Relaxed structures: Fm-3m CaSe(100) on P-3m1 CaMg2As2(10-11)

8 cells of CaSe(100) on 4 of CaMg2As2(10-11), with [01-1] along [2-1-1-3]; the film is strained by +0.8% and −1.5% in the plane and +0.3% along its normal. The learned potential PET-MAD placed the film on the substrate, for up to three pairs of terminations. DFT then relaxed up to 6 Å on each side of the interface, with the rest of the substrate held and the rest of the film rigid, and the same atoms of each slab alone.

The interface (48 As, 80 Ca, 48 Mg and 56 Se atoms), relaxed in r2SCAN+rVV10:
232
Lattice="2.1677 8.031 0 -15.174 8.031 0 0 0 51.84" pbc="T T F"
Mg -6.505 3.81 6.736
Mg -2.169 3.81 6.736
Mg -13.008 11.841 6.736
Mg -8.672 11.841 6.736
As -8.672 5.143 7.169
As -4.336 5.143 7.169
As -0.001 5.143 7.169
As -10.84 13.174 7.169
Ca -10.839 7.335 7.536
Ca -6.504 7.335 7.536
Ca -2.168 7.335 7.536
Ca -13.007 15.366 7.536
As -2.17 1.392 7.714
As -13.008 9.423 7.714
As -8.673 9.423 7.714
As -4.337 9.423 7.714
Mg -4.337 2.651 8.532
Mg -0.001 2.651 8.532
Mg -10.84 10.682 8.532
Mg -6.504 10.682 8.532
Mg -8.672 5.541 9.788
Mg -4.336 5.541 9.788
Mg -0.001 5.541 9.788
Mg -10.839 13.572 9.788
As -10.84 6.877 10.513
As -6.505 6.877 10.513
As -2.169 6.877 10.513
As -13.008 14.908 10.513
Ca -13.007 9.048 10.797
Ca -8.671 9.048 10.797
Ca -4.336 9.048 10.797
Ca 0 9.048 10.797
As -4.336 3.16 11.111
As -0.001 3.16 11.111
As -10.839 11.191 11.111
As -6.504 11.191 11.111
Mg -6.503 4.477 11.796
Mg -2.168 4.477 11.796
Mg -13.006 12.508 11.796
Mg -8.671 12.508 11.796
Mg -10.839 7.329 13.12
Mg -6.503 7.329 13.12
Mg -2.168 7.329 13.12
Mg -13.006 15.36 13.12
As -13.006 8.637 13.843
As -8.671 8.637 13.843
As -4.335 8.637 13.843
As 0 8.637 13.843
Ca -4.335 2.765 14.118
Ca 0 2.765 14.118
Ca -10.839 10.796 14.118
Ca -6.503 10.796 14.118
As -6.503 4.924 14.392
As -2.168 4.924 14.392
As -13.006 12.955 14.392
As -8.671 12.955 14.392
Mg -8.671 6.232 15.115
Mg -4.335 6.232 15.115
Mg 0 6.232 15.115
Mg -10.839 14.263 15.115
Mg -13.006 9.084 16.439
Mg -8.671 9.084 16.439
Mg -4.335 9.084 16.439
Mg 0 9.084 16.439
As -4.335 2.362 17.162
As 0 2.362 17.162
As -10.839 10.393 17.162
As -6.503 10.393 17.162
Ca -6.503 4.52 17.436
Ca -2.168 4.52 17.436
Ca -13.006 12.551 17.436
Ca -8.671 12.551 17.436
As -8.671 6.679 17.711
As -4.335 6.679 17.711
As 0 6.679 17.711
As -10.839 14.71 17.711
Mg -10.839 7.988 18.434
Mg -6.503 7.988 18.434
Mg -2.168 7.988 18.434
Mg -13.006 16.019 18.434
Mg -4.335 2.808 19.758
Mg 0 2.808 19.758
Mg -10.839 10.839 19.758
Mg -6.503 10.839 19.758
As -6.512 4.121 20.482
As -2.194 4.087 20.471
As -13.008 12.169 20.457
As -8.66 12.196 20.451
Ca -10.832 14.343 20.734
Ca -0.035 6.212 20.77
Ca -8.656 6.325 20.756
Ca -4.355 6.257 20.769
As 0.019 0.403 21.02
As -6.501 8.432 21.042
As -2.193 8.374 21.022
As -10.803 8.472 21.035
Mg -2.194 1.639 21.68
Mg -4.328 9.729 21.73
Mg -8.637 9.823 21.748
Mg -12.974 9.787 21.78
Mg -8.6 12.807 23.002
Mg -2.214 4.486 23.055
Mg -6.504 4.618 23.054
Mg -12.951 12.663 23.055
As -10.823 14.154 23.765
As -0.097 5.69 23.903
As -8.667 6.02 23.927
Ca 2.012 7.832 23.914
As -4.391 5.758 23.993
Ca -2.249 7.808 24.079
Ca -6.525 8.058 24.135
Ca -10.781 8.217 24.079
As -2.161 1.913 24.269
As -4.316 10.109 24.308
As -8.547 10.36 24.318
As -12.745 10.354 24.355
Mg 0.077 3.165 24.785
Mg -4.27 3.272 24.901
Mg -6.362 11.631 24.938
Mg -10.584 11.841 24.911
Ca -5.23 5.684 27.192
Ca -9.345 6.463 27.203
Se -2.67 7.25 27.225
Se -6.792 8.039 27.226
Ca -1.236 4.793 27.349
Se 1.376 6.158 27.335
Ca -13.414 7.463 27.273
Ca -0.143 8.717 27.287
Se -10.903 8.893 27.289
Ca -4.257 9.638 27.307
Se -9.884 12.895 27.316
Se 0.153 2.153 27.368
Se -3.849 3.2 27.45
Ca -8.405 10.414 27.361
Ca -12.51 11.491 27.432
Se -5.791 12.043 27.425
Se -5.327 5.601 30.237
Se -9.404 6.538 30.236
Ca -6.825 8.06 30.246
Ca 0.198 2.072 30.297
Ca -3.856 3.102 30.317
Se -1.268 4.618 30.273
Ca 1.319 6.11 30.26
Ca -2.752 7.126 30.251
Se -13.456 7.574 30.251
Se -0.189 8.624 30.273
Ca -10.893 9.029 30.261
Se -4.258 9.597 30.28
Se -8.329 10.546 30.293
Se -12.392 11.567 30.307
Ca -5.748 12.089 30.305
Ca -9.813 13.06 30.269
Se 0.219 2.061 33.228
Se -3.846 3.065 33.228
Ca -1.271 4.571 33.228
Ca -5.336 5.574 33.228
Se 1.303 6.076 33.228
Ca -9.4 6.578 33.228
Se -2.762 7.08 33.228
Ca -13.465 7.582 33.228
Se -6.826 8.084 33.228
Ca -0.188 8.586 33.228
Se -10.891 9.088 33.228
Ca -4.252 9.59 33.228
Ca -8.316 10.594 33.228
Ca -12.381 11.598 33.228
Se -5.742 12.1 33.228
Se -9.807 13.104 33.228
Ca 0.219 2.061 36.199
Ca -3.846 3.065 36.199
Se -1.271 4.571 36.199
Se -5.336 5.574 36.199
Ca 1.303 6.076 36.199
Se -9.4 6.578 36.199
Ca -2.762 7.08 36.199
Se -13.465 7.582 36.199
Ca -6.826 8.084 36.199
Se -0.188 8.586 36.199
Ca -10.891 9.088 36.199
Se -4.252 9.59 36.199
Se -8.316 10.594 36.199
Se -12.381 11.598 36.199
Ca -5.742 12.1 36.199
Ca -9.807 13.104 36.199
Se 0.219 2.061 39.169
Se -3.846 3.065 39.169
Ca -1.271 4.571 39.169
Ca -5.336 5.574 39.169
Se 1.303 6.076 39.169
Ca -9.4 6.578 39.169
Se -2.762 7.08 39.169
Ca -13.465 7.582 39.169
Se -6.826 8.084 39.169
Ca -0.188 8.586 39.169
Se -10.891 9.088 39.169
Ca -4.252 9.59 39.169
Ca -8.316 10.594 39.169
Ca -12.381 11.598 39.169
Se -5.742 12.1 39.169
Se -9.807 13.104 39.169
Se -1.273 4.571 42.109
Se -5.338 5.575 42.109
Se -9.402 6.579 42.109
Se -13.467 7.583 42.109
Se -0.19 8.587 42.109
Se -4.254 9.591 42.109
Se -8.318 10.595 42.109
Se -12.383 11.598 42.109
Ca 0.22 2.062 42.151
Ca -3.845 3.066 42.151
Ca 1.304 6.078 42.151
Ca -2.761 7.082 42.151
Ca -6.825 8.086 42.151
Ca -10.89 9.089 42.151
Ca -5.742 12.101 42.151
Ca -9.806 13.105 42.151
Ca -1.272 4.572 45.006
Ca -5.336 5.575 45.006
Ca -9.401 6.579 45.006
Ca -13.465 7.583 45.006
Ca -0.188 8.587 45.006
Ca -4.252 9.591 45.006
Ca -8.317 10.595 45.006
Ca -12.381 11.599 45.006
Se 0.219 2.062 45.12
Se -3.846 3.066 45.12
Se 1.303 6.078 45.12
Se -2.762 7.082 45.12
Se -6.826 8.085 45.12
Se -10.891 9.089 45.12
Se -5.742 12.101 45.12
Se -9.807 13.105 45.12

The strained slab of Fm-3m CaSe(100) alone (56 Ca and 56 Se atoms), relaxed in r2SCAN+rVV10:
112
Lattice="2.1677 8.031 0 -15.174 8.031 0 0 0 32" pbc="T T F"
Se 0.22 2.064 7.079
Se -3.845 3.067 7.08
Se 1.303 6.08 7.079
Se -2.762 7.083 7.079
Se -6.826 8.087 7.079
Se -10.89 9.092 7.079
Se -5.74 12.104 7.08
Se -9.807 13.106 7.079
Ca -1.272 4.574 7.193
Ca -5.335 5.577 7.192
Ca -9.4 6.58 7.194
Ca -13.464 7.584 7.193
Ca -0.187 8.589 7.195
Ca -4.253 9.593 7.194
Ca -8.317 10.597 7.194
Ca -12.384 11.599 7.194
Ca 0.219 2.064 10.049
Ca -3.846 3.067 10.049
Ca 1.303 6.078 10.048
Ca -2.762 7.082 10.047
Ca -6.826 8.088 10.047
Ca -10.89 9.092 10.048
Ca -5.742 12.102 10.048
Ca -9.807 13.106 10.047
Se -1.273 4.573 10.09
Se -5.337 5.577 10.088
Se -9.401 6.583 10.089
Se -13.466 7.586 10.089
Se -0.188 8.588 10.09
Se -4.253 9.592 10.09
Se -8.317 10.598 10.091
Se -12.382 11.601 10.091
Se 0.22 2.063 13.03
Se -3.844 3.067 13.03
Ca -1.27 4.573 13.03
Ca -5.335 5.577 13.03
Se 1.304 6.079 13.03
Ca -9.399 6.581 13.03
Se -2.76 7.083 13.03
Ca -13.464 7.585 13.03
Se -6.825 8.087 13.03
Ca -0.186 8.589 13.03
Se -10.889 9.091 13.03
Ca -4.251 9.593 13.03
Ca -8.315 10.596 13.03
Ca -12.38 11.6 13.03
Se -5.741 12.102 13.03
Se -9.805 13.106 13.03
Ca 0.22 2.063 16.001
Ca -3.844 3.067 16.001
Se -1.27 4.573 16.001
Se -5.335 5.577 16.001
Ca 1.304 6.079 16.001
Se -9.399 6.581 16.001
Ca -2.76 7.083 16.001
Se -13.464 7.585 16.001
Ca -6.825 8.087 16.001
Se -0.186 8.589 16.001
Ca -10.889 9.091 16.001
Se -4.251 9.593 16.001
Se -8.315 10.596 16.001
Se -12.38 11.6 16.001
Ca -5.741 12.102 16.001
Ca -9.805 13.106 16.001
Se 0.22 2.063 18.971
Se -3.844 3.067 18.971
Ca -1.27 4.573 18.971
Ca -5.335 5.577 18.971
Se 1.304 6.079 18.971
Ca -9.399 6.581 18.971
Se -2.76 7.083 18.971
Ca -13.464 7.585 18.971
Se -6.825 8.087 18.971
Ca -0.186 8.589 18.971
Se -10.889 9.091 18.971
Ca -4.251 9.593 18.971
Ca -8.315 10.596 18.971
Ca -12.38 11.6 18.971
Se -5.741 12.102 18.971
Se -9.805 13.106 18.971
Se -1.272 4.574 21.91
Se -5.337 5.578 21.91
Se -9.401 6.582 21.91
Se -13.466 7.586 21.91
Se -0.188 8.589 21.91
Se -4.253 9.593 21.91
Se -8.317 10.597 21.91
Se -12.382 11.601 21.91
Ca 0.221 2.065 21.953
Ca -3.844 3.069 21.953
Ca 1.305 6.08 21.953
Ca -2.76 7.084 21.953
Ca -6.824 8.088 21.953
Ca -10.889 9.092 21.953
Ca -5.74 12.104 21.953
Ca -9.805 13.107 21.953
Ca -1.27 4.574 24.808
Ca -5.335 5.578 24.808
Ca -9.399 6.582 24.808
Ca -13.464 7.586 24.808
Ca -0.187 8.59 24.808
Ca -4.251 9.594 24.808
Ca -8.315 10.597 24.808
Ca -12.38 11.601 24.808
Se 0.22 2.065 24.922
Se -3.844 3.069 24.922
Se 1.304 6.08 24.922
Se -2.761 7.084 24.922
Se -6.825 8.088 24.922
Se -10.889 9.092 24.922
Se -5.741 12.103 24.922
Se -9.806 13.107 24.922
